Relaxed structures: Ta(110) on CaF2(110) (fluorite structure)

The metal film is strained to fit the substrate, and the learned potential PET-MAD placed it. DFT then relaxed the substrate's upper half and the film's two nearest planes, with the rest of the film rigid.

The substrate's slab alone (15 Ca and 30 F atoms), relaxed in r2SCAN+rVV10:
45
Lattice="3.8298 5.4162 0 -7.6596 5.4162 0 0 0 28.5556" pbc="T T F"
F -5.745 4.127 5.501
F -1.915 4.127 5.501
F 1.915 4.127 5.501
F -5.745 6.711 5.5
F -1.915 6.711 5.5
F 1.915 6.711 5.5
Ca 0 0.003 5.657
Ca -3.83 5.419 5.657
Ca 0 5.419 5.657
F 0 1.362 7.443
Ca -1.915 2.71 7.361
Ca 1.915 2.71 7.361
F -3.83 4.058 7.443
F 0 4.058 7.443
F -3.83 6.779 7.443
F 0 6.778 7.443
Ca -1.915 8.126 7.361
F -3.83 9.475 7.443
Ca 0 0 9.341
F -1.915 1.354 9.341
F -5.745 4.062 9.341
F -1.915 4.062 9.341
F 1.915 4.062 9.341
Ca -3.83 5.416 9.341
Ca 0 5.416 9.341
F -5.745 6.77 9.341
F -1.915 6.77 9.341
F 0 1.36 11.239
F -3.83 4.056 11.239
F 0 4.056 11.239
F -3.83 6.776 11.239
F 0 6.776 11.239
F -3.83 9.473 11.239
Ca -1.915 2.708 11.321
Ca 1.915 2.708 11.321
Ca -1.915 8.125 11.321
Ca 0 0.001 13.025
Ca -3.83 5.417 13.025
Ca 0 5.417 13.025
F -5.745 4.126 13.18
F -1.915 4.126 13.18
F 1.915 4.126 13.18
F -5.745 6.71 13.18
F -1.915 6.71 13.18
F 1.915 6.71 13.18

The strained film alone (32 Ta atoms), relaxed in r2SCAN+rVV10:
32
Lattice="3.8298 5.4162 0 -7.6596 5.4162 0 0 0 28.5556" pbc="T T F"
Ta 0.229 0.374 15.44
Ta -3.601 3.082 15.44
Ta -0.728 3.082 15.44
Ta 2.144 3.082 15.44
Ta -4.558 5.79 15.44
Ta -1.686 5.79 15.44
Ta 1.187 5.79 15.44
Ta -2.643 8.498 15.44
Ta -1.685 1.727 17.651
Ta 1.187 1.727 17.651
Ta -5.515 4.435 17.651
Ta -2.643 4.435 17.651
Ta 0.229 4.435 17.651
Ta 3.102 4.435 17.651
Ta -3.6 7.143 17.651
Ta -0.728 7.143 17.651
Ta 0.231 0.372 19.943
Ta -3.599 3.08 19.943
Ta -0.726 3.08 19.943
Ta 2.146 3.08 19.943
Ta -4.556 5.788 19.943
Ta -1.684 5.788 19.943
Ta 1.189 5.788 19.943
Ta -2.641 8.496 19.943
Ta -1.684 1.726 22.273
Ta 1.189 1.726 22.273
Ta -5.514 4.434 22.273
Ta -2.641 4.434 22.273
Ta 0.231 4.434 22.273
Ta 3.104 4.434 22.273
Ta -3.599 7.142 22.273
Ta -0.726 7.142 22.273
